Relaxed structures from a DFT study of atomic H adsorbed on Ru(0001) precovered with 2.0 tmm per nm²

They can include metastable forms and reference structures, such as a clean host or a free molecule. Learned potentials proposed many of the starting structures, and made any amorphous part.

A slab (C8H13Ru64), relaxed in rev-vdW-DF2 with the first 32 atoms held:
85
Lattice="10.8425 0 0 -5.4212 9.3898 0 0 0 22.5" pbc="T T F"
Ru 0 1.565 6
Ru 2.711 1.565 6
Ru 5.421 1.565 6
Ru 8.132 1.565 6
Ru -1.355 3.912 6
Ru 1.355 3.912 6
Ru 4.066 3.912 6
Ru 6.777 3.912 6
Ru -2.711 6.26 6
Ru 0 6.26 6
Ru 2.711 6.26 6
Ru 5.421 6.26 6
Ru -4.066 8.607 6
Ru -1.355 8.607 6
Ru 1.355 8.607 6
Ru 4.066 8.607 6
Ru 1.355 0.783 8.138
Ru 4.066 0.783 8.138
Ru 6.777 0.783 8.138
Ru 9.487 0.783 8.138
Ru 0 3.13 8.138
Ru 2.711 3.13 8.138
Ru 5.421 3.13 8.138
Ru 8.132 3.13 8.138
Ru -1.355 5.477 8.138
Ru 1.355 5.477 8.138
Ru 4.066 5.477 8.138
Ru 6.777 5.477 8.138
Ru -2.711 7.825 8.138
Ru 0 7.825 8.138
Ru 2.711 7.825 8.138
Ru 5.421 7.825 8.138
Ru 0.006 1.553 10.264
Ru 2.715 1.562 10.28
Ru 5.428 1.557 10.26
Ru 8.139 1.562 10.279
Ru -1.355 3.913 10.274
Ru 1.365 3.913 10.273
Ru 4.068 3.913 10.263
Ru 6.784 3.911 10.262
Ru -2.709 6.257 10.259
Ru 0.005 6.256 10.285
Ru 2.72 6.255 10.262
Ru 5.425 6.259 10.256
Ru -4.064 8.606 10.267
Ru -1.344 8.606 10.258
Ru 1.354 8.609 10.259
Ru 4.078 8.607 10.264
Ru 1.345 0.801 12.318
Ru 9.504 0.801 12.318
Ru 2.697 3.124 12.318
Ru 5.425 3.131 12.297
Ru 8.149 3.127 12.32
Ru -1.357 5.46 12.337
Ru 1.365 5.466 12.336
Ru -2.708 7.825 12.299
Ru 2.715 7.822 12.297
Ru 4.051 0.796 12.358
Ru 6.802 0.789 12.361
Ru 0.002 3.107 12.352
Ru 4.055 5.465 12.376
Ru 6.794 5.463 12.372
Ru 0 7.811 12.36
Ru 5.423 7.841 12.38
H -0.001 4.677 13.43
C 5.42 0.023 14.51
C 6.695 0.717 14.522
C 4.181 0.779 14.521
C 4.166 5.515 14.543
C 6.684 5.512 14.539
C 5.426 6.239 14.525
C 5.429 7.692 14.544
C -0.039 7.962 14.518
H 7.539 0.136 14.916
H 3.311 0.251 14.932
H 6.672 1.736 14.928
H 4.262 1.804 14.906
H 4.22 4.495 14.942
H 6.628 4.492 14.938
H -3.303 6.066 14.943
H 3.312 6.072 14.945
H -0.967 7.52 14.903
H 0.854 7.469 14.924
H -4.502 8.151 14.945
H 4.522 8.156 14.95

A slab (C8H13Ru64), relaxed in rev-vdW-DF2 with the first 32 atoms held:
85
Lattice="10.8425 0 0 -5.4212 9.3898 0 0 0 22.5" pbc="T T F"
Ru 0 1.565 6
Ru 2.711 1.565 6
Ru 5.421 1.565 6
Ru 8.132 1.565 6
Ru -1.355 3.912 6
Ru 1.355 3.912 6
Ru 4.066 3.912 6
Ru 6.777 3.912 6
Ru -2.711 6.26 6
Ru 0 6.26 6
Ru 2.711 6.26 6
Ru 5.421 6.26 6
Ru -4.066 8.607 6
Ru -1.355 8.607 6
Ru 1.355 8.607 6
Ru 4.066 8.607 6
Ru 1.355 0.783 8.138
Ru 4.066 0.783 8.138
Ru 6.777 0.783 8.138
Ru 9.487 0.783 8.138
Ru 0 3.13 8.138
Ru 2.711 3.13 8.138
Ru 5.421 3.13 8.138
Ru 8.132 3.13 8.138
Ru -1.355 5.477 8.138
Ru 1.355 5.477 8.138
Ru 4.066 5.477 8.138
Ru 6.777 5.477 8.138
Ru -2.711 7.825 8.138
Ru 0 7.825 8.138
Ru 2.711 7.825 8.138
Ru 5.421 7.825 8.138
Ru 0.01 1.566 10.267
Ru 2.713 1.566 10.268
Ru 5.43 1.565 10.266
Ru 8.133 1.567 10.265
Ru -1.35 3.908 10.28
Ru 1.362 3.903 10.263
Ru 4.069 3.91 10.254
Ru 6.781 3.906 10.262
Ru -2.7 6.258 10.258
Ru -0.001 6.261 10.26
Ru 2.719 6.258 10.264
Ru 5.424 6.257 10.263
Ru -4.061 8.605 10.277
Ru -1.348 8.598 10.259
Ru 1.361 8.606 10.275
Ru 4.071 8.599 10.272
Ru 1.345 0.79 12.317
Ru 4.069 0.781 12.298
Ru 6.797 0.792 12.316
Ru -0.009 3.105 12.318
Ru 8.145 3.101 12.318
Ru 1.363 5.476 12.297
Ru 6.776 5.478 12.297
Ru 2.715 7.833 12.342
Ru 5.42 7.83 12.341
Ru 9.488 0.801 12.36
Ru 2.698 3.12 12.378
Ru 5.44 3.122 12.374
Ru -1.353 5.453 12.361
Ru 4.067 5.482 12.372
Ru -2.729 7.834 12.355
Ru 0.027 7.835 12.359
H 4.074 8.622 13.437
C 2.824 3.153 14.545
C 5.341 3.183 14.542
C 4.074 3.893 14.529
C 4.058 5.345 14.537
C -1.356 5.598 14.52
C -1.357 7.05 14.505
C -2.616 7.774 14.517
C -0.101 7.779 14.519
H 2.893 2.131 14.937
H 5.303 2.163 14.944
H 6.19 3.752 14.94
H -2.265 5.133 14.921
H -0.445 5.135 14.921
H 3.142 5.801 14.931
H 4.961 5.821 14.938
H -3.474 7.218 14.916
H 0.758 7.227 14.922
H -2.565 8.795 14.916
H -0.158 8.8 14.916
H 1.964 3.695 14.956

A slab (C8H13Ru64), relaxed in rev-vdW-DF2 with the first 32 atoms held:
85
Lattice="10.8425 0 0 -5.4212 9.3898 0 0 0 22.5" pbc="T T F"
Ru 0 1.565 6
Ru 2.711 1.565 6
Ru 5.421 1.565 6
Ru 8.132 1.565 6
Ru -1.355 3.912 6
Ru 1.355 3.912 6
Ru 4.066 3.912 6
Ru 6.777 3.912 6
Ru -2.711 6.26 6
Ru 0 6.26 6
Ru 2.711 6.26 6
Ru 5.421 6.26 6
Ru -4.066 8.607 6
Ru -1.355 8.607 6
Ru 1.355 8.607 6
Ru 4.066 8.607 6
Ru 1.355 0.783 8.138
Ru 4.066 0.783 8.138
Ru 6.777 0.783 8.138
Ru 9.487 0.783 8.138
Ru 0 3.13 8.138
Ru 2.711 3.13 8.138
Ru 5.421 3.13 8.138
Ru 8.132 3.13 8.138
Ru -1.355 5.477 8.138
Ru 1.355 5.477 8.138
Ru 4.066 5.477 8.138
Ru 6.777 5.477 8.138
Ru -2.711 7.825 8.138
Ru 0 7.825 8.138
Ru 2.711 7.825 8.138
Ru 5.421 7.825 8.138
Ru 0.006 1.57 10.272
Ru 2.718 1.561 10.29
Ru 5.43 1.567 10.27
Ru 8.137 1.565 10.276
Ru -1.351 3.91 10.257
Ru 1.358 3.904 10.277
Ru 4.074 3.906 10.278
Ru 6.784 3.907 10.256
Ru 2.718 6.228 10.253
Ru -2.704 6.252 10.252
Ru 0.003 6.256 10.27
Ru 5.43 6.254 10.269
Ru -4.056 8.603 10.283
Ru -1.351 8.602 10.277
Ru 1.337 8.619 10.253
Ru 4.097 8.617 10.252
Ru 6.796 0.793 12.348
Ru 9.485 0.796 12.338
Ru 0.039 3.114 12.322
Ru 2.713 3.122 12.338
Ru 5.391 3.11 12.321
Ru 1.339 5.47 12.338
Ru 4.079 5.466 12.337
Ru -2.705 7.84 12.336
Ru 0.012 7.796 12.345
Ru 2.72 7.82 12.25
Ru 5.427 7.812 12.337
Ru 1.356 0.8 12.357
Ru 4.077 0.798 12.351
Ru 8.136 3.122 12.371
Ru -1.346 5.484 12.365
Ru 6.766 5.481 12.363
H 2.714 -0.001 13.435
C 1.404 7.123 14.222
C 3.924 7.13 14.22
C 2.668 9.314 14.217
C 2.665 7.856 14.345
C 8.127 3.261 14.527
C 8.116 4.71 14.514
C -1.477 5.444 14.521
C 6.856 5.425 14.524
H 7.181 0.437 14.599
H 9.005 0.429 14.589
H 1.429 6.077 14.593
H 3.91 6.081 14.58
H 0.507 7.651 14.609
H 4.824 7.666 14.584
H 7.214 2.798 14.923
H 9.044 2.81 14.926
H -0.62 4.892 14.925
H 6.004 4.855 14.915
H 6.908 6.447 14.919
H -1.549 6.468 14.911

A slab (C8H13Ru64), relaxed in rev-vdW-DF2 with the first 32 atoms held:
85
Lattice="10.8425 0 0 -5.4212 9.3898 0 0 0 22.5" pbc="T T F"
Ru 0 1.565 6
Ru 2.711 1.565 6
Ru 5.421 1.565 6
Ru 8.132 1.565 6
Ru -1.355 3.912 6
Ru 1.355 3.912 6
Ru 4.066 3.912 6
Ru 6.777 3.912 6
Ru -2.711 6.26 6
Ru 0 6.26 6
Ru 2.711 6.26 6
Ru 5.421 6.26 6
Ru -4.066 8.607 6
Ru -1.355 8.607 6
Ru 1.355 8.607 6
Ru 4.066 8.607 6
Ru 1.355 0.783 8.138
Ru 4.066 0.783 8.138
Ru 6.777 0.783 8.138
Ru 9.487 0.783 8.138
Ru 0 3.13 8.138
Ru 2.711 3.13 8.138
Ru 5.421 3.13 8.138
Ru 8.132 3.13 8.138
Ru -1.355 5.477 8.138
Ru 1.355 5.477 8.138
Ru 4.066 5.477 8.138
Ru 6.777 5.477 8.138
Ru -2.711 7.825 8.138
Ru 0 7.825 8.138
Ru 2.711 7.825 8.138
Ru 5.421 7.825 8.138
Ru 0.006 1.564 10.267
Ru 2.724 1.564 10.268
Ru 5.426 1.563 10.262
Ru 8.14 1.566 10.263
Ru -1.348 3.905 10.261
Ru 1.364 3.906 10.281
Ru 4.077 3.899 10.261
Ru 6.774 3.919 10.26
Ru -2.715 6.257 10.267
Ru 0.01 6.255 10.264
Ru 2.709 6.258 10.254
Ru 5.426 6.258 10.258
Ru -4.055 8.598 10.263
Ru -1.348 8.604 10.282
Ru 1.363 8.595 10.259
Ru 4.076 8.604 10.278
Ru 1.36 0.775 12.327
Ru 4.045 0.79 12.32
Ru 6.776 0.776 12.295
Ru 9.525 0.774 12.313
Ru 0.019 3.106 12.315
Ru 2.717 3.114 12.322
Ru -1.359 5.474 12.3
Ru 4.054 5.453 12.316
Ru -2.719 7.855 12.322
Ru 5.441 7.87 12.338
Ru 5.42 3.12 12.391
Ru 8.155 3.086 12.359
Ru 1.371 5.452 12.364
Ru 6.832 5.483 12.439
Ru -0.02 7.827 12.356
Ru 2.725 7.838 12.358
H 5.376 6.288 13.325
C 8.131 2.83 14.521
C 7.016 3.747 14.531
C 1.365 5.605 14.523
C 1.323 7.057 14.508
C 0.048 7.749 14.519
C 2.558 7.821 14.518
C 5.649 3.243 14.554
C 7.284 5.179 14.557
H 7.904 1.804 14.836
H -2.52 5.424 14.829
H -1.772 3.2 14.944
H 4.906 3.946 14.948
H 0.467 5.117 14.925
H 2.288 5.167 14.921
H -0.798 7.171 14.91
H 3.433 7.3 14.924
H 0.07 8.77 14.919
H 2.465 8.842 14.911
H 5.535 2.24 14.985
H 6.572 5.79 15.12
